Relaxed structures: Hf3C2N

One point defect at a time was put into Hf3C2N: N-on-C antisite; N vacancy. The perfect cell has 54 atoms. Its lattice was held, and the atoms relaxed.

A neutral N-on-C antisite in Hf3C2N (P-3m1), 54-atom cell, relaxed in r2SCAN:
{"group": "R3m", "cell": {"a": 9.774, "c": 23.935}, "sites": [["C", "3a", 0, 0, 0.4982], ["C", "3a", 0, 0, 0.8316], ["C", "9b", 0.2215, 0.1107, 0.2793], ["C", "9b", 0.2218, 0.4436, 0.2794], ["C", "9b", 0.2222, 0.4444, 0.6129], ["C", "18c", 0, 0.3321, 0.1649], ["Hf", "3a", 0, 0, 0.3316], ["Hf", "3a", 0, 0, 0.665], ["Hf", "3a", 0, 0, 0.9984], ["Hf", "9b", 0.1093, 0.5546, 0.8892], ["Hf", "9b", 0.1109, 0.2218, 0.5556], ["Hf", "9b", 0.1109, 0.2218, 0.889], ["Hf", "9b", 0.2208, 0.4417, 0.7792], ["Hf", "9b", 0.2218, 0.1109, 0.446], ["Hf", "9b", 0.222, 0.111, 0.7795], ["Hf", "18c", 0, 0.3329, 0.6649], ["N", "3a", 0, 0, 0.1638], ["N", "9b", 0.109, 0.5545, 0.3893], ["N", "9b", 0.1105, 0.221, 0.056], ["N", "9b", 0.1111, 0.2221, 0.3889]]}

A neutral N-on-C antisite in Hf3C2N (P-3m1), 54-atom cell, relaxed in PBEsol:
{"group": "R3m", "cell": {"a": 9.713, "c": 23.774}, "sites": [["C", "3a", 0, 0, 0.4984], ["C", "3a", 0, 0, 0.8318], ["C", "9b", 0.2216, 0.1108, 0.2791], ["C", "9b", 0.2218, 0.4437, 0.2792], ["C", "9b", 0.2222, 0.4444, 0.6127], ["C", "18c", 0, 0.3323, 0.1651], ["Hf", "3a", 0, 0, 0.332], ["Hf", "3a", 0, 0, 0.6654], ["Hf", "3a", 0, 0, 0.9987], ["Hf", "9b", 0.1098, 0.5549, 0.8891], ["Hf", "9b", 0.1109, 0.2219, 0.5556], ["Hf", "9b", 0.111, 0.2219, 0.8889], ["Hf", "9b", 0.2211, 0.4421, 0.779], ["Hf", "9b", 0.2219, 0.111, 0.4457], ["Hf", "9b", 0.222, 0.111, 0.7791], ["Hf", "18c", 0, 0.3329, 0.6653], ["N", "3a", 0, 0, 0.1642], ["N", "9b", 0.1092, 0.5546, 0.3893], ["N", "9b", 0.1105, 0.2211, 0.0559], ["N", "9b", 0.1111, 0.2222, 0.3889]]}

A neutral N vacancy in Hf3C2N (P-3m1), 54-atom cell, relaxed in r2SCAN:
{"group": "R-3m", "cell": {"a": 9.774, "c": 23.935}, "sites": [["C", "18h", 0.1098, 0.5549, 0.2241], ["C", "18h", 0.111, 0.2219, 0.2239], ["C", "18h", 0.1111, 0.2221, 0.891], ["Hf", "3b", 0, 0, 0.5], ["Hf", "6c", 0, 0, 0.166], ["Hf", "18g", 0, 0.3337, 0.5], ["Hf", "18h", 0.1031, 0.5516, 0.7246], ["Hf", "18h", 0.1102, 0.5551, 0.0566], ["Hf", "18h", 0.1106, 0.5553, 0.3906], ["N", "6c", 0, 0, 0.3332], ["N", "18f", 0, 0.3339, 0]]}

A neutral N vacancy in Hf3C2N (P-3m1), 54-atom cell, relaxed in PBEsol:
{"group": "R-3m", "cell": {"a": 9.713, "c": 23.774}, "sites": [["C", "18h", 0.1097, 0.5549, 0.2239], ["C", "18h", 0.111, 0.2219, 0.2236], ["C", "18h", 0.111, 0.222, 0.8908], ["Hf", "3b", 0, 0, 0.5], ["Hf", "6c", 0, 0, 0.1661], ["Hf", "18g", 0, 0.3336, 0.5], ["Hf", "18h", 0.1032, 0.5516, 0.7244], ["Hf", "18h", 0.1102, 0.5551, 0.0563], ["Hf", "18h", 0.1106, 0.5553, 0.3903], ["N", "6c", 0, 0, 0.3332], ["N", "18f", 0, 0.3336, 0]]}
